Relaxed surfaces of Rb2SnCaO4 (I-4)

Miller indices refer to the conventional cell with roughly a = 6.1 Å, c = 8.9 Å. A slab's termination, or an adsorbate's site, needn't be the most stable one. Unless it was free, the lattice is the bulk crystal's, which may come from another functional.

A (100) slab (3 Ca, 12 O, 6 Rb and 3 Sn atoms), relaxed in RPBE with the first 10 atoms held:
24
Lattice="6.2697 0 0 0 9.2207 0 0 0 25.0208" pbc="T T F"
O 5.4 3.508 10.801
O 4.005 8.118 11.085
O 1.709 1.103 11.641
Sn 3.135 0 12.51
Ca 0 2.305 12.51
Rb 3.135 4.61 12.51
Rb 0 6.916 12.51
O 4.56 1.103 13.38
O 2.265 8.118 13.936
O 0.87 3.508 14.22
Rb 3.294 3.439 7.531
O 0.609 3.163 7.997
O 4.774 5.642 8.514
Sn 6.254 4.521 9.295
Rb 0.025 0.804 9.42
Ca 3.26 6.785 9.529
O 1.424 5.731 10.026
O 4.846 5.731 14.995
Ca 3.009 6.785 15.491
Rb 6.245 0.804 15.601
Sn 0.016 4.521 15.725
O 1.495 5.642 16.507
O 5.66 3.163 17.024
Rb 2.976 3.439 17.49

A (100) slab (3 Ca, 12 O, 6 Rb and 3 Sn atoms), relaxed in RPBE with the first 15 atoms held:
24
Lattice="6.2697 0 0 0 9.2207 0 0 0 25.0208" pbc="T T F"
Rb 3.294 3.439 6.281
O 0.609 3.163 6.747
O 4.774 5.642 7.264
Sn 6.254 4.521 8.045
Rb 0.025 0.804 8.17
Ca 3.26 6.785 8.279
O 1.424 5.731 8.776
O 5.4 3.508 9.551
O 4.005 8.118 9.835
O 1.709 1.103 10.391
Sn 3.135 0 11.26
Ca 0 2.305 11.26
Rb 3.135 4.61 11.26
Rb 0 6.916 11.26
O 4.56 1.103 12.13
O 0.802 3.826 12.743
O 2.26 8.076 12.667
O 4.787 5.744 13.943
Ca 2.922 6.748 14.266
Rb 6.131 0.574 14.35
Sn 0.019 4.508 14.453
O 1.467 5.583 15.344
O 5.751 2.993 15.612
Rb 3.067 3.422 16.171

A (100) slab with H added as an adsorbate (3 Ca, 1 H, 12 O, 6 Rb and 3 Sn atoms, net moment 0.6 μB), relaxed in RPBE with the first 15 atoms held:
25
Lattice="6.2697 0 0 0 9.2207 0 0 0 25.0208" pbc="T T F"
Rb 3.294 3.439 6.281
O 0.609 3.163 6.747
O 4.774 5.642 7.264
Sn 6.254 4.521 8.045
Rb 0.025 0.804 8.17
Ca 3.26 6.785 8.279
O 1.424 5.731 8.776
O 5.4 3.508 9.551
O 4.005 8.118 9.835
O 1.709 1.103 10.391
Sn 3.135 0 11.26
Ca 0 2.305 11.26
Rb 3.135 4.61 11.26
Rb 0 6.916 11.26
O 4.56 1.103 12.13
O 0.592 4.04 12.625
O 2.318 8.007 12.669
O 5.211 6.44 14.097
Rb 6.244 0.049 14.288
Sn 0.174 4.9 14.341
Ca 3.126 7.009 14.454
H 5.059 2.86 14.722
O 1.81 5.437 15.314
O 5.469 3.383 15.438
Rb 2.884 3.424 16.819

A (100) slab with H added as an adsorbate (3 Ca, 1 H, 12 O, 6 Rb and 3 Sn atoms, net moment 0.6 μB), relaxed in RPBE with the first 15 atoms held:
25
Lattice="6.2697 0 0 0 9.2207 0 0 0 25.0208" pbc="T T F"
Rb 3.294 3.439 6.281
O 0.609 3.163 6.747
O 4.774 5.642 7.264
Sn 6.254 4.521 8.045
Rb 0.025 0.804 8.17
Ca 3.26 6.785 8.279
O 1.424 5.731 8.776
O 5.4 3.508 9.551
O 4.005 8.118 9.835
O 1.709 1.103 10.391
Sn 3.135 0 11.26
Ca 0 2.305 11.26
Rb 3.135 4.61 11.26
Rb 0 6.916 11.26
O 4.56 1.103 12.13
O 2.337 8.015 12.666
O 0.8 3.785 12.836
O 4.212 5.06 13.9
Sn 6.103 4.636 14.344
Rb 3.035 2.448 14.436
Ca 2.805 6.724 14.377
Rb 6.152 9.098 14.676
O 0.768 6.226 15.042
O 6.051 2.95 15.622
H 5.999 3.24 16.55
